Relaxed structures from a DFT study of interstitial Zn at the Ga core of the 30° Shockley partial in GaAs (F-43m)

They can include metastable forms and reference structures, such as a clean host or a free molecule. Learned potentials proposed many of the starting structures, and made any amorphous part.

The defect in the dipole's cell (As288Ga288Zn, charge +1, net moment 1 μB), relaxed in r2SCAN:
577
Lattice="21.4436 -19.6645 0.9696 20.3312 19.6645 -0.8532 0 0 16.0337" pbc="T T T"
As 12.492 9.4 -0.355
Ga 28.722 10.227 -0.276
As 17.191 6.131 -0.181
Ga 26.447 6.95 -0.194
As 19.485 9.396 -0.159
As 26.423 9.396 -0.201
Ga 14.826 10.206 -0.232
Ga 21.799 10.212 -0.151
As 14.853 12.67 -0.205
As 21.909 2.853 -0.066
Ga 17.254 3.678 -0.117
Ga 24.205 3.678 -0.087
As 24.146 6.128 -0.144
Ga 19.507 6.943 -0.147
As 21.803 12.665 -0.116
Ga 17.185 13.482 -0.126
Ga 24.114 13.483 -0.141
As 24.136 15.935 -0.066
Ga 15.208 0.407 0.047
As 17.246 15.941 -0.037
Ga 19.579 16.777 -0.012
As 12.963 -0.462 0.116
Ga 22.037 0.403 0.053
Ga 12.988 -2.921 0.282
Ga 26.853 -2.874 0.261
As 29.298 -6.937 0.411
As 31.66 -3.589 0.417
Ga 10.733 -6.303 0.473
Ga 31.629 -6.088 0.505
As 10.756 -3.896 0.478
As 8.394 -7.007 0.606
Ga 6.103 -2.898 0.735
Ga 34.039 -2.877 0.856
As 6.139 -0.428 0.894
Ga 3.901 0.442 0.981
As 41.202 -0.423 1.114
Ga 38.927 0.422 1.182
As 4.22 2.885 1.214
As 34.407 -0.449 1.327
Ga 32.269 0.661 1.335
Ga 6.588 3.677 1.286
As 6.637 6.139 1.381
Ga 34.539 3.789 1.506
As 34.543 6.216 1.543
Ga 8.982 6.922 1.561
Ga 11.325 10.241 1.624
As 11.425 2.805 1.681
As 32.236 3.047 1.705
As 13.687 6.125 1.724
Ga 29.897 7.012 1.701
As 29.892 9.444 1.709
As 9.581 -0.625 1.777
Ga 13.741 3.667 1.798
As 27.615 6.144 1.8
Ga 16.012 6.941 1.808
As 15.998 9.399 1.787
As 22.957 9.396 1.849
Ga 18.322 10.21 1.843
Ga 25.265 10.213 1.813
As 25.263 12.66 1.844
As 18.431 2.858 1.911
As 25.372 2.859 1.921
Ga 20.736 3.676 1.924
Ga 27.657 3.694 1.856
As 20.675 6.127 1.866
Ga 22.982 6.945 1.859
As 18.339 12.667 1.879
Ga 20.659 13.488 1.9
As 30.179 -0.381 2.016
Ga 25.509 0.409 2.048
As 20.707 15.943 1.982
Ga 23.025 16.777 1.966
As 16.297 -0.418 2.096
As 23.217 -0.419 2.066
Ga 11.771 0.387 2.051
Ga 18.584 0.409 2.061
As 18.732 -16.78 2.217
Ga 21.051 -15.95 2.184
As 21.044 -3.683 2.197
Ga 16.414 -2.87 2.213
Ga 23.353 -2.87 2.204
As 21.111 -13.496 2.258
Ga 23.434 -12.68 2.271
Ga 16.52 -12.649 2.317
As 16.51 -10.206 2.34
As 23.455 -10.222 2.297
Ga 18.821 -9.396 2.297
Ga 25.781 -9.412 2.344
As 25.775 -6.95 2.316
As 18.794 -6.947 2.279
Ga 14.163 -6.158 2.348
Ga 21.104 -6.135 2.265
As 14.125 -3.709 2.297
As 28.072 -3.667 2.299
Ga 28.102 -6.134 2.389
Ga 9.563 -3.01 2.414
Ga 30.403 -2.83 2.354
As 30.447 -10.264 2.49
Ga 11.881 -9.439 2.468
As 11.871 -7.007 2.49
As 32.791 -6.943 2.548
Ga 7.236 -6.191 2.625
As 7.252 -3.751 2.684
Ga 35.136 -6.177 2.765
Ga 7.496 0.401 2.786
As 35.196 -3.719 2.859
Ga 37.546 -2.891 2.949
As 2.818 -0.424 2.981
Ga 0.546 0.424 3.041
As 37.79 -0.432 3.175
Ga 35.542 0.443 3.325
As 7.801 2.821 3.277
As 35.629 2.907 3.481
Ga 10.178 3.585 3.615
As 10.162 6.071 3.594
Ga 33.382 7.006 3.57
Ga 31.059 3.812 3.733
As 31.063 6.236 3.684
Ga 12.491 6.923 3.703
As 12.493 9.4 3.654
Ga 28.729 10.247 3.726
As 14.931 2.853 3.844
As 17.189 6.128 3.829
Ga 26.449 6.962 3.809
As 19.488 9.397 3.849
As 26.429 9.409 3.805
Ga 14.826 10.208 3.782
As 14.85 12.671 3.812
As 21.908 2.856 3.938
As 28.816 2.887 3.859
Ga 17.249 3.673 3.894
Ga 24.202 3.683 3.915
As 24.149 6.133 3.861
Ga 19.506 6.942 3.863
Ga 21.803 10.216 3.858
As 21.816 12.671 3.892
Ga 17.181 13.482 3.886
Ga 24.13 13.494 3.866
As 24.178 15.949 3.938
Ga 22.042 0.406 4.05
Ga 28.981 0.438 4.02
As 17.239 15.94 3.978
Ga 19.571 16.773 4.004
As 12.79 -0.439 4.136
As 19.755 -0.416 4.069
As 26.69 -0.413 4.059
Ga 15.089 0.406 4.066
As 22.187 -16.78 4.18
Ga 24.521 -15.954 4.196
Ga 17.603 -15.939 4.243
As 17.575 -3.687 4.221
As 24.537 -3.685 4.228
Ga 19.873 -2.867 4.19
As 17.651 -13.487 4.307
As 24.587 -13.498 4.277
Ga 19.965 -12.671 4.272
Ga 26.922 -12.694 4.345
As 19.973 -10.217 4.299
Ga 22.29 -9.405 4.298
As 15.327 -6.957 4.345
As 22.271 -6.95 4.278
Ga 17.631 -6.137 4.283
Ga 24.591 -6.142 4.304
Ga 12.947 -2.888 4.286
Ga 26.854 -2.865 4.265
As 13.049 -10.23 4.445
As 26.95 -10.23 4.361
Ga 15.352 -9.401 4.356
As 29.293 -6.943 4.42
As 31.654 -3.598 4.43
Ga 29.284 -9.42 4.468
Ga 10.686 -6.149 4.48
Ga 31.621 -6.086 4.516
As 10.654 -3.691 4.482
As 8.388 -6.979 4.613
Ga 6.168 -2.894 4.738
Ga 34.029 -2.853 4.85
As 6.378 -0.432 4.839
Ga 4.07 0.413 4.946
As 41.172 -0.428 5.143
As 34.267 -0.419 5.198
Ga 38.901 0.419 5.209
As 4.248 2.87 5.213
Ga 6.607 3.661 5.283
As 6.648 6.128 5.377
Ga 34.51 3.801 5.504
Zn 32.208 0.661 5.628
As 34.543 6.227 5.553
Ga 8.989 6.916 5.566
Ga 11.326 10.24 5.632
As 11.399 2.798 5.697
As 32.229 3.025 5.681
As 13.681 6.116 5.736
Ga 29.893 7.029 5.699
As 29.888 9.458 5.714
Ga 13.724 3.652 5.813
Ga 27.638 3.71 5.85
As 27.61 6.158 5.805
Ga 16.008 6.936 5.818
As 15.998 9.396 5.797
Ga 25.265 10.212 5.821
As 18.431 2.858 5.919
As 25.359 2.862 5.923
Ga 20.736 3.675 5.931
As 20.676 6.126 5.873
Ga 22.983 6.944 5.866
As 22.958 9.394 5.857
Ga 18.323 10.209 5.851
As 18.343 12.666 5.885
As 25.262 12.657 5.857
Ga 20.665 13.489 5.905
As 30.141 -0.405 6.044
Ga 18.579 0.408 6.049
Ga 25.478 0.41 6.029
As 20.721 15.944 5.985
Ga 23.042 16.783 5.965
As 16.292 -0.417 6.069
As 23.193 -0.421 6.069
Ga 11.597 0.372 6.13
As 18.73 -16.783 6.227
Ga 21.047 -15.951 6.197
As 21.038 -3.684 6.209
Ga 16.4 -2.867 6.211
Ga 23.346 -2.871 6.209
As 21.108 -13.498 6.268
Ga 23.43 -12.68 6.281
Ga 16.517 -12.643 6.325
As 23.45 -10.225 6.306
Ga 18.82 -9.393 6.307
As 25.766 -6.961 6.324
As 18.79 -6.945 6.292
Ga 14.157 -6.145 6.348
Ga 21.101 -6.135 6.274
As 14.109 -3.698 6.289
As 28.051 -3.688 6.304
Ga 30.366 -2.833 6.347
As 16.51 -10.201 6.353
Ga 11.875 -9.421 6.45
Ga 25.776 -9.419 6.353
Ga 28.09 -6.148 6.396
As 30.449 -10.268 6.497
As 11.862 -6.987 6.45
As 32.788 -6.945 6.554
Ga 7.233 -6.191 6.646
Ga 9.534 -2.964 6.572
As 7.24 -3.757 6.724
Ga 35.127 -6.161 6.775
As 35.176 -3.697 6.866
As 2.873 -0.416 6.938
Ga 7.41 0.404 6.942
Ga 37.529 -2.887 6.956
Ga 0.587 0.42 7.015
As 9.58 -0.601 7.052
As 37.702 -0.424 7.183
Ga 35.418 0.436 7.232
As 7.768 2.836 7.304
As 35.61 2.893 7.465
Ga 10.155 3.58 7.629
Ga 31.035 3.83 7.643
As 10.158 6.068 7.607
Ga 33.37 7.025 7.57
As 31.051 6.252 7.688
Ga 12.486 6.923 7.711
As 12.493 9.4 7.662
Ga 28.723 10.238 7.738
As 28.796 2.897 7.845
As 17.191 6.129 7.837
Ga 26.445 6.96 7.817
As 26.424 9.404 7.816
Ga 14.825 10.211 7.788
As 14.851 12.677 7.815
Ga 28.868 0.444 7.919
As 14.938 2.845 7.853
As 21.902 2.854 7.949
Ga 17.246 3.675 7.902
Ga 24.198 3.679 7.923
As 24.146 6.129 7.871
Ga 19.508 6.941 7.871
As 19.488 9.395 7.858
Ga 21.803 10.213 7.866
As 21.811 12.666 7.901
Ga 17.185 13.485 7.889
Ga 24.122 13.49 7.876
As 17.247 15.944 7.974
As 24.159 15.942 7.95
Ga 19.582 16.779 8.004
As 12.898 -0.434 8.118
As 19.726 -0.414 8.082
As 26.615 -0.423 8.053
Ga 15.158 0.397 8.072
Ga 22.024 0.403 8.061
As 22.198 -16.784 8.182
Ga 24.533 -15.961 8.196
Ga 17.59 -15.95 8.245
As 17.557 -3.68 8.23
As 24.525 -3.693 8.235
Ga 19.86 -2.865 8.198
As 17.644 -13.496 8.312
As 24.591 -13.504 8.278
Ga 19.958 -12.678 8.28
Ga 26.929 -12.706 8.346
As 19.97 -10.224 8.306
Ga 22.287 -9.411 8.306
As 22.267 -6.957 8.286
Ga 17.619 -6.13 8.293
Ga 24.585 -6.149 8.311
Ga 12.951 -2.888 8.298
Ga 26.837 -2.871 8.261
As 26.951 -10.239 8.367
Ga 15.341 -9.392 8.363
As 29.288 -6.951 8.427
As 15.312 -6.946 8.354
As 31.632 -3.612 8.423
As 13.03 -10.2 8.453
Ga 29.283 -9.428 8.475
Ga 10.725 -6.25 8.496
Ga 31.617 -6.099 8.522
As 10.716 -3.845 8.501
As 8.396 -6.996 8.624
Ga 6.128 -2.87 8.754
Ga 33.988 -2.854 8.858
As 6.214 -0.407 8.924
Ga 3.962 0.425 8.989
As 41.191 -0.42 9.126
As 34.212 -0.393 9.236
Ga 38.898 0.418 9.181
As 4.23 2.877 9.23
Ga 6.593 3.67 9.299
As 6.641 6.134 9.396
Ga 34.506 3.767 9.492
As 34.53 6.201 9.546
As 32.177 3.065 9.634
Ga 8.986 6.916 9.576
Ga 11.327 10.236 9.641
As 11.413 2.793 9.704
As 13.684 6.121 9.742
Ga 29.893 7.022 9.711
As 29.889 9.453 9.729
Ga 13.725 3.659 9.814
Ga 27.641 3.711 9.85
As 27.609 6.157 9.816
Ga 16.009 6.937 9.824
As 15.999 9.397 9.803
Ga 25.264 10.211 9.831
As 29.997 -0.433 9.925
Ga 32.135 0.671 9.914
As 18.426 2.855 9.93
As 25.362 2.861 9.935
Ga 20.733 3.672 9.943
As 20.674 6.124 9.884
Ga 22.982 6.942 9.875
As 22.957 9.392 9.867
Ga 18.323 10.209 9.858
As 18.342 12.666 9.891
As 25.262 12.658 9.864
Ga 20.662 13.488 9.914
As 9.511 -0.61 9.96
Ga 25.474 0.41 10.047
As 20.716 15.944 9.995
Ga 23.035 16.78 9.978
As 16.269 -0.415 10.121
As 23.193 -0.423 10.08
Ga 11.696 0.364 10.097
Ga 18.565 0.406 10.083
As 18.727 -16.787 10.227
Ga 21.049 -15.957 10.198
As 21.037 -3.687 10.213
Ga 16.396 -2.865 10.233
Ga 23.344 -2.874 10.217
As 21.108 -13.502 10.273
Ga 16.507 -12.656 10.326
Ga 23.433 -12.687 10.286
As 23.45 -10.23 10.313
Ga 18.815 -9.4 10.311
As 18.788 -6.951 10.294
As 25.764 -6.963 10.331
Ga 21.099 -6.139 10.28
As 14.102 -3.692 10.312
As 28.037 -3.689 10.308
Ga 30.356 -2.856 10.341
As 16.504 -10.212 10.353
Ga 25.776 -9.423 10.358
Ga 28.088 -6.152 10.402
Ga 14.151 -6.142 10.369
As 30.449 -10.268 10.507
Ga 11.875 -9.421 10.488
As 11.859 -6.986 10.513
Ga 9.546 -2.961 10.482
As 32.791 -6.947 10.56
Ga 7.233 -6.188 10.644
As 7.249 -3.753 10.71
Ga 35.129 -6.158 10.778
As 35.177 -3.686 10.862
Ga 7.525 0.396 10.916
Ga 37.541 -2.897 10.956
As 2.84 -0.421 10.988
Ga 0.561 0.421 11.042
As 37.743 -0.436 11.18
Ga 35.47 0.409 11.258
As 7.781 2.834 11.311
As 35.604 2.878 11.469
Ga 10.157 3.578 11.626
As 10.162 6.067 11.616
Ga 33.386 6.995 11.575
Ga 31.034 3.835 11.667
As 31.058 6.25 11.709
Ga 12.488 6.92 11.719
As 12.494 9.398 11.672
Ga 28.727 10.245 11.747
As 17.185 6.122 11.845
Ga 26.447 6.959 11.829
As 26.427 9.406 11.826
Ga 14.824 10.209 11.793
As 14.85 12.675 11.818
Ga 28.883 0.443 11.917
As 14.922 2.845 11.861
As 28.801 2.894 11.857
Ga 17.242 3.667 11.913
Ga 24.205 3.682 11.935
As 24.148 6.131 11.881
Ga 19.504 6.938 11.88
As 19.485 9.394 11.866
Ga 21.801 10.213 11.874
As 21.813 12.668 11.909
Ga 17.184 13.479 11.897
Ga 24.126 13.492 11.883
As 21.91 2.854 11.959
As 17.242 15.937 11.982
As 24.171 15.947 11.96
Ga 19.573 16.774 12.01
As 19.756 -0.419 12.085
As 26.63 -0.425 12.079
Ga 15.061 0.399 12.107
Ga 22.042 0.404 12.073
As 22.189 -16.783 12.193
Ga 17.59 -15.952 12.246
Ga 24.523 -15.956 12.206
As 17.573 -3.691 12.233
As 24.528 -3.693 12.245
Ga 19.871 -2.87 12.207
As 12.749 -0.437 12.199
As 17.639 -13.499 12.316
As 24.588 -13.5 12.292
Ga 19.957 -12.679 12.285
As 19.967 -10.225 12.312
Ga 22.286 -9.411 12.313
As 22.267 -6.956 12.293
Ga 17.629 -6.14 12.299
Ga 24.586 -6.149 12.32
Ga 12.937 -2.882 12.318
Ga 26.842 -2.875 12.278
Ga 26.923 -12.694 12.356
As 26.95 -10.23 12.376
Ga 15.351 -9.406 12.369
As 15.326 -6.961 12.355
As 29.291 -6.944 12.434
As 31.637 -3.602 12.426
Ga 32.256 0.704 12.364
As 13.049 -10.239 12.456
Ga 29.284 -9.423 12.483
Ga 10.681 -6.147 12.519
Ga 31.621 -6.098 12.525
As 10.645 -3.689 12.535
As 8.385 -6.983 12.633
Ga 6.16 -2.902 12.757
Ga 34.002 -2.875 12.873
As 6.339 -0.437 12.905
Ga 4.044 0.418 12.988
As 41.168 -0.425 13.136
Ga 38.898 0.427 13.194
As 4.24 2.876 13.233
As 34.276 -0.416 13.347
Ga 6.594 3.681 13.298
As 6.643 6.142 13.399
Ga 34.537 3.754 13.513
As 34.53 6.189 13.565
Ga 8.987 6.921 13.58
Ga 11.327 10.241 13.648
As 11.378 2.779 13.726
As 32.215 2.985 13.678
Ga 29.887 7.023 13.722
As 29.889 9.451 13.734
Ga 13.715 3.639 13.83
As 13.673 6.106 13.753
As 27.61 6.146 13.827
Ga 16.002 6.929 13.832
As 15.994 9.39 13.809
Ga 25.262 10.206 13.84
As 30.129 -0.393 13.946
As 18.434 2.856 13.935
As 25.369 2.861 13.948
Ga 20.739 3.674 13.95
Ga 27.653 3.697 13.876
As 20.675 6.125 13.891
Ga 22.983 6.942 13.884
As 22.955 9.392 13.875
Ga 18.319 10.205 13.866
As 18.339 12.663 13.901
As 25.256 12.652 13.876
Ga 20.66 13.487 13.92
As 20.71 15.943 13.999
Ga 23.027 16.782 13.98
As 16.311 -0.425 14.08
As 23.201 -0.423 14.097
Ga 18.594 0.407 14.066
Ga 25.485 0.412 14.071
As 18.721 -16.779 14.235
Ga 21.045 -15.949 14.205
As 21.041 -3.688 14.225
Ga 16.412 -2.875 14.23
Ga 23.349 -2.874 14.23
As 21.107 -13.496 14.281
Ga 16.51 -12.664 14.338
Ga 23.431 -12.677 14.294
As 23.453 -10.22 14.321
Ga 18.816 -9.404 14.322
As 18.79 -6.953 14.306
As 25.774 -6.951 14.341
Ga 21.101 -6.14 14.291
As 14.123 -3.712 14.299
As 28.063 -3.667 14.321
Ga 11.617 0.37 14.257
As 16.504 -10.218 14.365
Ga 25.78 -9.413 14.369
Ga 14.165 -6.16 14.364
Ga 28.102 -6.137 14.412
Ga 30.396 -2.846 14.367
As 30.449 -10.263 14.515
Ga 11.881 -9.444 14.465
As 11.873 -7.013 14.464
As 32.792 -6.94 14.569
Ga 9.527 -3.009 14.641
Ga 7.228 -6.206 14.663
As 7.225 -3.771 14.746
Ga 35.135 -6.168 14.786
As 35.191 -3.7 14.874
Ga 32.179 0.684 14.919
Ga 37.549 -2.896 14.967
As 2.837 -0.416 14.96
Ga 0.56 0.425 15.026
Ga 7.337 0.424 14.994
As 37.774 -0.436 15.189
As 9.511 -0.618 15.264
As 7.754 2.847 15.321
Ga 35.53 0.44 15.372
As 35.622 2.9 15.503
Ga 10.148 3.591 15.649
As 10.152 6.075 15.626
Ga 33.387 7.01 15.591
As 31.064 6.243 15.701
Ga 12.485 6.923 15.728
Ga 31.048 3.825 15.77
As 14.944 2.847 15.867
As 28.817 2.872 15.878
Ga 28.939 0.413 16.023
As 19.742 -0.416 16.099
As 26.662 -0.425 16.082
As 22.188 -16.78 16.197
Ga 24.523 -15.953 16.21
As 17.57 -3.687 16.245
Ga 19.87 -2.866 16.216
Ga 17.606 -15.943 16.266
As 17.647 -13.492 16.33
As 24.588 -13.497 16.296
Ga 19.963 -12.674 16.296
As 19.973 -10.221 16.323
Ga 22.29 -9.407 16.323
As 22.272 -6.953 16.303
Ga 17.627 -6.137 16.309
Ga 24.591 -6.145 16.33
As 24.537 -3.69 16.255
Ga 26.925 -12.695 16.365
As 26.952 -10.229 16.386
Ga 15.348 -9.404 16.379
As 15.322 -6.958 16.368
As 13.038 -10.218 16.467
Ga 29.286 -9.418 16.492
